Relaxed structures from a DFT study of the reaction Si-C + H2O → Si-OH + H-C of one molecule with one Si-C bond in amorphous silicon oxycarbide with 9% C and no H (modelled as Si42C10O64)

They can include metastable forms, forms that only their symmetry keeps from distorting, and reference structures, such as a clean host or a free molecule. Many lattices were held, and may come from another functional. Learned potentials proposed many of the starting structures, and made any amorphous part.

A cell of the film with the gas or its products, at a minimum along the reaction's path (10 C, 2 H, 65 O and 42 Si atoms), relaxed in r2SCAN+rVV10:
119
Lattice="12.1767 0.158 0.2167 0.1586 11.6059 -0.4266 0.2166 -0.4225 12.1184" pbc="T T T"
Si 0.753 10.385 -0.19
O 0.781 0.388 0.034
Si 2.345 4.04 0.129
O 7.083 9.571 0.194
Si 4.364 6.001 0.307
H 11.438 7.363 0.468
C 3.701 2.774 0.561
C 4.883 7.786 0.564
Si 11.92 4.733 0.802
H 1.195 7.172 0.8
Si 3.123 8.575 0.756
Si 5.435 3.254 0.949
O 3.432 0.121 0.976
O 6.443 1.941 1.068
C 11.39 2.98 1.138
O 10.778 5.848 1.053
Si 9.451 2.83 1.224
C 8.339 4.468 1.4
O 0.549 10.099 1.404
C 1.837 7.559 1.567
Si 7.722 9.855 1.631
C 1.255 4.54 1.681
O 7.642 11.425 1.74
Si 3.142 1.5 1.776
O 3.781 5.657 1.873
O 3.319 9.728 1.89
O 9.276 9.593 2.016
Si 9.556 5.612 2.054
O 1.593 1.734 2.217
Si 5.757 7.696 2.31
Si 0.629 8.729 2.266
Si 7.312 1.372 2.356
Si 0.509 2.94 2.395
Si 2.244 6.017 2.447
O 11.363 8.143 2.421
O 8.798 2.024 2.494
O 5.707 3.839 2.472
O 8.996 7.046 2.461
O 6.932 8.791 2.55
O 6.412 6.261 2.606
Si 7.008 4.754 2.744
Si 9.837 8.361 2.871
O 5.379 10.83 3.093
O 3.971 1.494 3.169
Si 4.176 9.747 3.237
O 10.209 4.86 3.346
O 4.676 8.206 3.44
O 6.529 1.527 3.78
O 0.943 8.919 3.839
Si 5.134 0.77 4.036
O 2.017 6.439 4.056
O 12.205 3.052 4.167
O 7.719 4.526 4.195
O 3.247 10.312 4.398
O 9.764 8.426 4.482
Si 9.278 4.587 4.666
Si 1.169 7.65 4.842
O 9.816 3.192 5.295
O 11.901 7.158 5.423
O 4.716 0.665 5.608
Si 11.414 2.956 5.586
O 9.534 5.909 5.564
Si 10.295 7.355 5.582
Si 3.356 -0.155 5.947
O 2.138 0.898 5.885
O 1.82 8.373 6.158
O 11.772 1.59 6.4
O 11.768 4.17 6.607
O 3.425 10.542 6.865
O 0.873 10.881 6.944
Si 0.917 0.86 6.954
O 9.919 7.984 7.005
Si 2.024 9.707 7.096
Si 11.137 4.497 8.075
O 1.449 1.783 8.185
O 9.581 4.001 8.248
O 11.282 6.094 8.27
Si 10.337 7.389 8.438
O 2.097 9.181 8.61
O 2.381 4.342 8.833
O 7.043 3.285 9.15
Si 1.372 3.067 9.205
O 12.018 3.727 9.175
O 4.958 4.843 9.214
O 9.037 6.849 9.247
O 11.043 8.647 9.17
O 3.659 7.012 9.306
Si 8.659 3.252 9.361
O 9.168 1.712 9.463
Si 3.466 5.366 9.571
O 1.288 6.894 9.663
Si 2.451 8.07 9.704
O 4.668 2.374 9.983
Si 5.703 3.646 10.012
O 9.822 10.915 10.055
O 6.858 7.813 10.265
Si 10.523 9.496 10.446
O 3.546 0.077 10.576
Si 8.392 7.39 10.619
Si 9.891 0.901 10.659
O 11.486 1.221 10.677
O 8.832 3.993 10.794
Si 3.547 1.664 10.941
C 1.819 2.412 10.915
Si 1.141 6.041 11.024
O 5.19 9.718 10.971
O 0.336 4.642 11.171
O 9.432 8.526 11.153
C 2.571 9.071 11.342
Si 3.803 10.494 11.252
C 3 5.277 11.385
O 11.767 9.828 11.381
Si 6.065 8.48 11.518
Si 0.387 1.392 11.641
C 6.017 4.239 11.815
O 8.219 6.276 11.791
Si 7.877 4.682 11.935
O 12.284 7.28 11.924
O 9.286 1.468 12.059

A cell of the film after the reaction (10 C, 2 H, 65 O and 42 Si atoms), relaxed in r2SCAN+rVV10:
119
Lattice="12.1767 0.158 0.2167 0.1586 11.6059 -0.4266 0.2166 -0.4225 12.1184" pbc="T T T"
Si 0.762 10.362 -0.181
O 0.698 0.37 0.022
Si 2.345 4.044 0.121
O 0.31 7.518 0.065
O 7.096 9.662 0.173
Si 4.39 5.992 0.309
C 3.699 2.79 0.543
C 4.935 7.772 0.528
H 11.666 7.355 0.7
Si 3.212 8.627 0.717
Si 11.899 4.762 0.765
O 3.335 0.186 0.894
Si 5.435 3.25 0.936
O 10.744 5.867 1.01
O 6.439 1.934 1.083
C 11.374 3.006 1.119
Si 9.44 2.847 1.218
C 8.326 4.476 1.387
O 0.582 10.099 1.42
C 1.231 4.562 1.645
Si 7.754 9.891 1.613
O 3.631 9.835 1.741
Si 3.126 1.526 1.756
C 2.097 7.722 1.838
O 7.683 11.453 1.804
O 3.767 5.64 1.861
Si 9.541 5.627 2.035
O 9.309 9.601 1.979
O 1.581 1.776 2.205
Si 5.788 7.711 2.282
Si 0.633 8.714 2.269
Si 7.316 1.401 2.384
Si 0.482 2.969 2.38
Si 2.208 6.001 2.415
O 8.984 7.06 2.443
O 11.365 8.12 2.444
O 8.801 2.059 2.505
O 5.69 3.851 2.453
O 6.965 8.804 2.502
O 6.411 6.268 2.595
Si 6.995 4.758 2.726
H 2.735 7.973 2.703
Si 9.835 8.367 2.859
O 3.981 1.457 3.132
Si 4.293 9.808 3.196
O 5.511 10.87 3.205
O 10.192 4.88 3.332
O 4.739 8.251 3.437
O 6.526 1.601 3.804
O 0.833 8.911 3.877
O 1.892 6.372 4.047
Si 5.145 0.82 4.067
O 12.181 3.066 4.153
O 7.696 4.516 4.175
O 3.244 10.356 4.27
O 9.719 8.439 4.468
Si 9.252 4.594 4.646
Si 1.082 7.616 4.843
O 9.796 3.205 5.28
O 11.822 7.13 5.445
O 4.644 0.721 5.615
Si 11.39 2.961 5.574
O 9.464 5.916 5.55
Si 10.222 7.361 5.574
Si 3.298 -0.157 5.883
O 2.067 0.879 5.852
O 1.757 8.338 6.153
O 11.725 1.587 6.388
O 11.757 4.162 6.603
O 3.368 10.5 6.776
Si 0.869 0.854 6.945
O 0.827 10.877 6.942
O 9.841 7.989 6.997
Si 1.966 9.687 7.068
Si 11.124 4.501 8.068
O 1.409 1.791 8.166
O 9.573 3.984 8.241
O 11.259 6.102 8.229
Si 10.305 7.386 8.412
O 2.045 9.177 8.591
O 2.368 4.34 8.832
O 7.032 3.288 9.135
O 11.012 8.647 9.139
Si 1.347 3.073 9.198
O 11.999 3.75 9.186
O 4.953 4.866 9.21
O 9.026 6.823 9.238
O 3.567 7.002 9.252
Si 8.647 3.239 9.352
O 9.136 1.69 9.467
Si 3.452 5.366 9.555
Si 2.396 8.084 9.705
O 1.207 6.953 9.83
O 4.645 2.396 9.96
Si 5.694 3.655 9.998
O 9.858 10.905 10.107
O 6.881 7.865 10.248
O 3.543 0.09 10.515
Si 10.536 9.465 10.451
Si 8.392 7.378 10.605
Si 9.88 0.902 10.668
O 11.467 1.254 10.661
O 8.828 3.984 10.784
Si 3.535 1.672 10.92
C 1.802 2.418 10.91
O 5.196 9.749 10.969
O 0.355 4.727 11.169
Si 1.277 6.065 11.183
O 9.449 8.489 11.156
Si 3.796 10.517 11.206
C 2.59 9.09 11.324
C 3.036 5.282 11.392
O 11.807 9.676 11.388
Si 6.095 8.522 11.508
Si 0.365 1.399 11.636
C 6.02 4.227 11.801
O 8.187 6.271 11.772
Si 7.869 4.674 11.919
O 9.273 1.467 12.066

A cell of the film after the gas was taken out (10 C, 64 O and 42 Si atoms), relaxed in r2SCAN+rVV10:
116
Lattice="12.1767 0.158 0.2167 0.1586 11.6059 -0.4266 0.2166 -0.4225 12.1184" pbc="T T T"
Si 0.859 10.445 -0.218
O 0.798 0.444 0.05
Si 2.417 4.037 0.192
O 7.234 9.48 0.243
Si 4.516 6.004 0.339
C 3.759 2.783 0.624
C 4.941 7.827 0.588
Si 3.15 8.578 0.709
Si 11.975 4.819 0.902
Si 5.49 3.281 0.992
O 3.517 0.13 1.09
O 6.487 1.971 1.114
O 10.792 5.886 1.085
C 11.432 3.037 1.195
C 1.731 7.432 1.177
Si 9.486 2.856 1.288
O 0.577 10.081 1.335
C 8.378 4.489 1.456
C 1.331 4.518 1.749
Si 7.755 9.875 1.696
O 7.602 11.439 1.728
Si 3.192 1.527 1.853
O 3.846 5.734 1.887
O 3.194 9.621 1.952
Si 9.587 5.653 2.088
Si 0.614 8.631 2.052
O 9.302 9.666 2.098
O 1.627 1.727 2.258
Si 2.267 6.037 2.343
O 11.332 8.126 2.295
Si 7.33 1.384 2.406
Si 5.784 7.737 2.366
Si 0.563 2.95 2.455
O 5.746 3.871 2.515
O 8.979 7.076 2.479
O 8.819 2.032 2.55
O 6.44 6.296 2.644
O 6.941 8.847 2.634
Si 7.045 4.79 2.787
Si 9.86 8.375 2.858
O 5.284 10.838 3.05
O 3.982 1.561 3.269
Si 4.108 9.736 3.261
O 10.242 4.913 3.391
O 4.68 8.224 3.48
O 0.992 8.839 3.616
O 6.538 1.488 3.833
O 2.064 6.513 3.919
Si 5.127 0.75 4.083
O 12.254 3.082 4.228
O 7.754 4.549 4.239
O 3.204 10.313 4.439
O 9.837 8.437 4.467
Si 9.315 4.616 4.706
Si 1.18 7.672 4.726
O 9.869 3.232 5.346
O 11.944 7.128 5.333
Si 11.46 2.975 5.648
O 9.564 5.932 5.611
Si 10.351 7.362 5.564
Si 3.522 11.401 5.6
O 4.747 0.571 5.663
O 2.196 0.905 6.02
O 1.756 8.424 6.061
O 11.802 1.581 6.419
O 11.838 4.141 6.718
O 3.393 10.457 6.926
Si 0.922 0.873 7.028
O 10.005 8.024 6.977
O 0.856 10.895 7.002
Si 1.954 9.667 7.117
Si 11.191 4.534 8.164
O 1.377 1.825 8.266
O 9.638 4.019 8.31
O 11.341 6.139 8.272
Si 10.382 7.427 8.419
O 1.905 9.05 8.603
O 2.405 4.342 8.866
O 11.087 8.694 9.127
O 7.096 3.344 9.191
O 5.007 4.919 9.231
O 9.077 6.894 9.224
Si 1.375 3.114 9.287
O 3.408 6.966 9.281
Si 8.71 3.264 9.411
O 12.036 3.846 9.352
O 9.188 1.712 9.516
Si 3.481 5.342 9.605
Si 2.365 8.125 9.83
O 4.703 2.46 10.026
Si 5.753 3.721 10.043
O 9.931 10.938 10.142
O 6.926 7.849 10.287
Si 10.621 9.497 10.447
O 1.195 7.168 10.461
Si 8.466 7.409 10.627
O 3.664 0.141 10.652
Si 9.939 0.934 10.722
O 11.522 1.303 10.724
O 8.91 3.975 10.853
Si 3.605 1.726 10.991
C 1.859 2.461 10.977
O 5.36 9.82 11.083
O 9.548 8.512 11.155
C 2.716 9.205 11.341
O 11.938 9.713 11.323
Si 3.952 10.567 11.331
O 0.56 4.937 11.428
C 3.228 5.2 11.432
Si 6.165 8.509 11.565
Si 0.417 1.465 11.697
Si 1.624 6.158 11.665
O 8.287 6.277 11.778
C 6.107 4.262 11.857
Si 7.956 4.689 11.974
O 9.332 1.482 12.125
